Relaxed crystal structures

Na2MnRhP2 (P4/nmm), relaxed in r2SCAN:
{"group": "P4/nmm", "origin": 2, "cell": {"a": 4.042, "c": 13.309}, "sites": [["Na", "2c", 0.25, 0.25, 0.3271], ["Na", "2c", 0.25, 0.25, 0.8163], ["Mn", "2a", 0.75, 0.25, 0], ["Rh", "2b", 0.75, 0.25, 0.5], ["P", "2c", 0.25, 0.25, 0.105], ["P", "2c", 0.25, 0.25, 0.5918]]}

Na2MnCoP2 (P4/nmm), relaxed in r2SCAN:
{"group": "P4/nmm", "origin": 2, "cell": {"a": 3.931, "c": 13.244}, "sites": [["Na", "2c", 0.25, 0.25, 0.3343], ["Na", "2c", 0.25, 0.25, 0.8105], ["Mn", "2a", 0.75, 0.25, 0], ["Co", "2b", 0.75, 0.25, 0.5], ["P", "2c", 0.25, 0.25, 0.1084], ["P", "2c", 0.25, 0.25, 0.5808]]}

SrMnN (P4/nmm), relaxed in r2SCAN:
{"group": "P4/nmm", "origin": 2, "cell": {"a": 3.542, "c": 8.873}, "sites": [["Sr", "2c", 0.25, 0.25, 0.6974], ["Mn", "2a", 0.75, 0.25, 0], ["N", "2c", 0.25, 0.25, 0.1268]]}

Li2MnRhP2 (P4/nmm), relaxed in r2SCAN:
{"group": "P4/nmm", "origin": 2, "cell": {"a": 3.911, "c": 12.071}, "sites": [["Li", "2c", 0.25, 0.25, 0.3293], ["Li", "2c", 0.25, 0.25, 0.8192], ["Mn", "2a", 0.75, 0.25, 0], ["Rh", "2b", 0.75, 0.25, 0.5], ["P", "2c", 0.25, 0.25, 0.1186], ["P", "2c", 0.25, 0.25, 0.608]]}

Na3Mn2NiP3 (P4/nmm), relaxed in r2SCAN:
{"group": "P4/nmm", "origin": 2, "cell": {"a": 4.014, "c": 19.918}, "sites": [["Na", "2c", 0.25, 0.25, 0.2032], ["Na", "2c", 0.25, 0.25, 0.5485], ["Na", "2c", 0.25, 0.25, 0.8923], ["Mn", "4f", 0.75, 0.25, 0.3276], ["Ni", "2a", 0.75, 0.25, 0], ["P", "2c", 0.25, 0.25, 0.0527], ["P", "2c", 0.25, 0.25, 0.3982], ["P", "2c", 0.25, 0.25, 0.743]]}

K3Mn2NiP3 (P4/nmm), relaxed in r2SCAN:
{"group": "P4/nmm", "origin": 2, "cell": {"a": 4.142, "c": 22.826}, "sites": [["K", "2c", 0.25, 0.25, 0.2076], ["K", "2c", 0.25, 0.25, 0.5505], ["K", "2c", 0.25, 0.25, 0.8917], ["Mn", "4f", 0.75, 0.25, 0.3287], ["Ni", "2a", 0.75, 0.25, 0], ["P", "2c", 0.25, 0.25, 0.0432], ["P", "2c", 0.25, 0.25, 0.3885], ["P", "2c", 0.25, 0.25, 0.731]]}

Na3Mn2NiP3 (Pmmn), relaxed in r2SCAN:
{"group": "Pmmn", "origin": 2, "cell": {"a": 11.683, "b": 3.933, "c": 6.788}, "sites": [["Na", "2a", 0.25, 0.25, 0.6436], ["Na", "4f", 0.5858, 0.25, 0.6434], ["Mn", "4f", 0.4142, 0.25, 0.9953], ["Ni", "2b", 0.25, 0.75, 0.0068], ["P", "2a", 0.25, 0.25, 0.1925], ["P", "4f", 0.5872, 0.25, 0.1992]]}

Na3Mn2NiP3 (Cmme), relaxed in r2SCAN:
{"group": "Cmme", "cell": {"a": 16.563, "b": 5.558, "c": 6.84}, "sites": [["Na", "4g", 0, 0.25, 0.6404], ["Na", "8n", 0.3311, 0.25, 0.6441], ["Mn", "8h", 0.0859, 0, 0], ["Ni", "4a", 0.25, 0, 0], ["P", "4g", 0, 0.25, 0.2073], ["P", "8n", 0.3286, 0.25, 0.1928]]}
